Relaxed point defects in Sr2GeO4 (Pna21)

Each is one defect in a periodic cell, named by the atoms that it adds and removes. Nearby atoms may have rearranged, and its site needn't be the most stable one. Unless it was free, the lattice is the bulk crystal's, which may come from another functional.

One interstitial Mn atom (Ge16MnO64Sr32, charge +2, atomic moments summing to 4.7 μB), loosely relaxed in r2SCAN:
113
Lattice="0 5.8771 -9.9356 0 -5.8771 -9.9356 -14.3065 0 0" pbc="T T T"
O -11.439 0.713 -18.567
O -6.761 0.187 -17.649
O -0.163 -0.364 -17.216
Sr -9.011 1.361 -17.182
Sr -1.88 1.594 -17.1
Sr -12.479 0.669 -16.367
O -3.664 0.003 -16.254
Sr -5.463 1.768 -16.242
O -10.168 -0.181 -15.611
Ge -10.923 -1.714 -15.033
Ge -3.834 -1.26 -15.028
Sr -7.755 -1.552 -14.933
Sr -0.711 -1.406 -14.891
O -0.799 1.128 -14.854
O -7.856 1.675 -14.855
O -5.413 -1.94 -14.652
O -12.583 -1.194 -14.717
O -12.514 2.058 -14.27
O -5.244 0.91 -13.839
O -10.01 3.691 -13.587
O -10.009 -2.05 -13.541
O -2.911 -0.906 -13.525
Sr -10.128 1.19 -13.483
Ge -14.069 1.609 -13.504
Sr -2.994 1.69 -13.495
Ge -6.886 1.346 -13.386
O -7.634 -0.102 -12.661
O -0.396 3.101 -12.742
O -0.375 -2.774 -12.553
O -14.078 0.319 -12.304
O -7.035 2.714 -12.29
O -7.042 -3.198 -12.215
Sr -12.449 -1.609 -12.198
Sr -5.318 -1.311 -12.167
Sr -12.469 4.337 -12.203
Sr -8.816 -1.734 -11.255
O -10.695 -0.033 -11.265
O -3.532 2.924 -11.322
Sr -8.843 4.135 -11.289
O -3.536 -2.922 -11.248
Sr -1.726 -1.13 -11.233
Sr -1.791 4.725 -11.218
O -11.345 2.683 -10.824
O -4.18 0.228 -10.657
O -11.49 -3.219 -10.639
Ge -10.536 -4.637 -10.087
Ge -10.467 1.286 -10.104
Sr -13.641 1.414 -10.072
Ge -3.316 1.687 -10.071
Sr -13.677 -4.591 -9.977
Ge -3.359 -4.182 -10.014
Sr -6.474 1.658 -9.951
Sr -6.52 -4.235 -9.92
O -6.504 -1.672 -9.862
O -6.503 4.233 -9.902
O -13.674 4.578 -9.925
O -13.659 -1.164 -9.814
O -8.889 1.978 -9.751
O -1.743 -4.819 -9.697
O -8.963 -3.922 -9.73
O -1.703 1.041 -9.729
O -1.982 3.856 -8.862
O -9.112 4.943 -8.853
O -1.942 -1.947 -8.771
O -9.074 -0.845 -8.846
Sr -11.323 -1.6 -8.744
O -11.408 0.962 -8.61
O -4.238 2.088 -8.586
Sr -11.327 4.022 -8.646
O -4.259 -3.727 -8.528
Sr -4.242 -1.161 -8.529
Sr -4.248 4.652 -8.491
Ge -0.286 -1.61 -8.377
Ge -7.435 -1.289 -8.388
Ge -0.313 4.21 -8.448
Ge -7.448 4.576 -8.429
O -13.875 2.723 -7.794
O -13.825 -3.164 -7.731
O -6.655 0.163 -7.705
O -7.31 -2.631 -7.254
O -7.193 3.248 -7.304
Sr -8.914 1.393 -7.23
Sr -1.858 1.612 -7.226
O -14.228 -0.554 -7.004
O -10.992 -2.722 -6.466
O -10.716 2.968 -6.375
O -3.578 -0.006 -6.32
Sr -12.567 1.268 -6.3
Sr -5.394 1.792 -6.29
Mn -13.065 -2.469 -6.04
O -2.965 3.173 -5.717
O -9.9 -0.136 -5.587
O -2.775 -2.633 -5.542
Ge -10.785 -1.563 -5.102
Ge -3.791 -1.238 -5.068
Sr -7.691 -1.598 -4.92
O -0.631 1.491 -4.927
O -7.773 1.791 -4.917
O -5.358 -1.96 -4.755
O -12.483 -1.011 -4.803
Sr -0.845 -1.003 -4.636
O -5.203 0.946 -3.879
O -12.297 1.917 -3.825
O -2.987 -0.712 -3.532
Sr -9.972 1.301 -3.498
Ge -6.846 1.38 -3.451
Sr -2.993 1.843 -3.509
Ge -13.987 1.678 -3.42
O -7.62 -0.093 -2.78
O -14.297 0.239 -2.433
Sr -5.306 -1.284 -2.236
O -10.677 0.005 -1.415
O -4.243 0.242 -0.638

One interstitial Mn atom (Ge16MnO64Sr32, charge +4, atomic moments summing to 2.9 μB), loosely relaxed in r2SCAN:
113
Lattice="0 5.8771 -9.9356 0 -5.8771 -9.9356 -14.3065 0 0" pbc="T T T"
O -11.39 0.777 -18.487
O -6.693 0.125 -17.622
Sr -8.936 1.255 -17.161
O -0.257 -0.222 -17.008
Sr -12.323 0.365 -16.384
O -3.638 -0.008 -16.242
Sr -5.447 1.759 -16.236
O -10.093 -0.272 -15.483
Ge -10.825 -1.844 -14.997
Ge -3.825 -1.284 -15.028
O -0.378 2.358 -15.026
Sr -7.73 -1.704 -14.886
Sr -0.705 -1.617 -14.855
O -12.544 -1.495 -14.765
O -7.878 1.736 -14.828
O -5.384 -2.006 -14.628
O -12.389 1.855 -14.265
O -5.272 0.849 -13.833
O -2.867 -0.877 -13.562
O -10.025 -2.243 -13.472
Sr -3.105 1.667 -13.467
Sr -9.977 1.187 -13.433
Ge -6.905 1.311 -13.383
Ge -13.994 1.697 -13.424
O -0.095 0.085 -12.958
O -7.688 -0.158 -12.725
O -0.176 -2.944 -12.365
O -7.06 -3.258 -12.274
Sr -12.41 -1.604 -12.199
Sr -5.341 -1.374 -12.164
O -7.07 2.622 -12.222
O -0.087 2.857 -12.195
Sr -12.479 4.492 -12.1
Sr -5.332 4.505 -12.132
O -3.5 -2.976 -11.312
Sr -1.742 -1.194 -11.288
O -10.707 -0.021 -11.304
O -3.525 2.859 -11.323
Sr -8.827 -1.783 -11.241
Sr -8.816 4.118 -11.232
Sr -1.812 4.689 -11.203
O -11.382 2.701 -10.839
O -4.199 0.154 -10.659
O -11.464 -3.181 -10.598
Sr -13.742 -4.38 -10.089
Ge -3.358 -4.223 -10.06
Ge -10.51 1.291 -10.128
Ge -3.334 1.606 -10.09
Ge -10.517 -4.599 -10.028
Sr -13.69 1.573 -9.964
Sr -6.516 -4.29 -9.931
O -6.523 -1.733 -9.884
O -13.654 -1.114 -9.859
Sr -6.495 1.615 -9.913
O -6.494 4.186 -9.882
O -1.708 0.974 -9.771
O -13.632 4.862 -9.807
O -1.736 -4.828 -9.693
O -8.928 -3.922 -9.691
O -8.931 1.966 -9.747
O -9.083 -0.883 -8.801
O -1.914 3.913 -8.813
O -9.066 4.938 -8.788
O -1.866 -2.009 -8.742
Sr -11.353 -1.574 -8.666
Sr -11.256 4.012 -8.696
O -4.245 -3.746 -8.577
O -11.462 0.971 -8.645
O -4.196 2.046 -8.583
Sr -4.225 -1.197 -8.504
Sr -4.235 4.641 -8.481
Ge -7.432 -1.355 -8.399
Ge -0.298 -1.358 -8.386
Ge -0.295 4.429 -8.366
Ge -7.407 4.522 -8.389
O -13.77 2.964 -7.758
O -6.623 0.081 -7.704
O -13.694 -2.77 -7.476
Sr -8.909 1.329 -7.262
Sr -1.879 1.733 -7.295
O -7.16 3.166 -7.296
Sr -1.948 -4.201 -7.229
O -7.324 -2.683 -7.248
O -0.106 -0.09 -7.208
O -11.229 -2.871 -6.369
O -10.604 2.936 -6.415
Sr -12.546 1.372 -6.344
Sr -5.368 1.724 -6.297
O -3.495 -0.052 -6.235
Mn -13.073 -2.931 -5.782
O -10.255 -0.131 -5.745
O -2.965 3.144 -5.699
O -3.049 -2.771 -5.629
Ge -10.909 -1.596 -5.12
Sr -7.73 -1.589 -4.968
Ge -3.902 -1.308 -5.04
Sr -0.99 -0.927 -4.968
O -12.755 -1.388 -4.901
O -7.784 1.593 -4.944
O -0.635 1.616 -4.919
O -5.471 -1.995 -4.685
O -5.207 0.825 -3.895
O -12.278 1.42 -3.811
O -10.117 -2.08 -3.652
O -2.982 -0.901 -3.543
Sr -9.923 1.154 -3.457
Ge -6.843 1.278 -3.457
Sr -3.039 1.716 -3.535
Ge -13.982 1.543 -3.417
O -7.625 -0.171 -2.751
O -0.167 0.079 -2.569
O -10.646 0 -1.308
O -4.21 0.185 -0.674
